Relaxed structures: P-3m1 HfS2(0001) on R-3c Al2O3(0001)

7 cells of HfS2(0001) on 4 of Al2O3(0001), with [41-50] along [1-210]; the film is strained by −1.1% and −1.1% in the plane and +0.8% along its normal. The learned potential PET-MAD placed the film on the substrate, for up to three pairs of terminations. DFT then relaxed up to 6 Å on each side of the interface, with the rest of the substrate held and the rest of the film rigid, and the same atoms of each slab alone.

The strained slab of P-3m1 HfS2(0001) alone (28 Hf and 56 S atoms), relaxed in r2SCAN+rVV10:
84
Lattice="9.4981 0 0 -4.7491 8.2256 0 0 0 34.56" pbc="T T F"
S 1.721 0.565 6.96
S 5.113 1.74 6.96
S -0.993 2.916 6.96
S 2.4 4.091 6.96
S 5.792 5.266 6.96
S -0.314 6.441 6.96
S 3.078 7.616 6.96
Hf 3.758 0.174 8.416
Hf 7.15 1.349 8.416
Hf 1.044 2.524 8.416
Hf 4.436 3.699 8.416
Hf -1.67 4.874 8.416
Hf 1.722 6.049 8.416
Hf 5.115 7.224 8.416
S -0.315 0.959 9.867
S 3.078 2.134 9.867
S 6.47 3.309 9.867
S 0.364 4.484 9.867
S 3.756 5.659 9.867
S -2.35 6.834 9.867
S 1.042 8.009 9.867
S 1.721 0.571 12.841
S 5.113 1.746 12.841
S -0.993 2.921 12.841
S 2.399 4.096 12.841
S 5.792 5.271 12.841
S -0.314 6.446 12.841
S 3.078 7.621 12.841
Hf 3.757 0.181 14.295
Hf 7.149 1.356 14.295
Hf 1.043 2.531 14.295
Hf 4.436 3.706 14.295
Hf -1.67 4.881 14.295
Hf 1.722 6.056 14.295
Hf 5.114 7.231 14.295
S -0.315 0.963 15.751
S 3.077 2.139 15.751
S 6.47 3.314 15.751
S 0.364 4.489 15.751
S 3.756 5.664 15.751
S -2.35 6.839 15.751
S 1.042 8.014 15.751
S 1.721 0.571 18.773
S 5.113 1.746 18.773
S -0.993 2.921 18.773
S 2.399 4.096 18.773
S 5.792 5.271 18.773
S -0.314 6.446 18.773
S 3.078 7.621 18.773
Hf 3.757 0.181 20.228
Hf 7.149 1.356 20.228
Hf 1.043 2.531 20.228
Hf 4.436 3.706 20.228
Hf -1.67 4.881 20.228
Hf 1.722 6.056 20.228
Hf 5.114 7.231 20.228
S -0.315 0.963 21.683
S 3.077 2.139 21.683
S 6.47 3.314 21.683
S 0.364 4.489 21.683
S 3.756 5.664 21.683
S -2.35 6.839 21.683
S 1.042 8.014 21.683
S 1.725 0.567 24.692
S 5.117 1.742 24.692
S -0.989 2.917 24.692
S 2.404 4.092 24.692
S 5.796 5.267 24.692
S -0.31 6.442 24.692
S 3.082 7.617 24.692
Hf 3.766 0.172 26.145
Hf 7.159 1.347 26.145
Hf 1.053 2.523 26.145
Hf 4.445 3.698 26.145
Hf -1.661 4.873 26.145
Hf 1.731 6.048 26.145
Hf 5.123 7.223 26.145
S -0.309 0.961 27.6
S 3.083 2.136 27.6
S 6.475 3.311 27.6
S 0.369 4.486 27.6
S 3.762 5.661 27.6
S -2.344 6.836 27.6
S 1.048 8.011 27.6
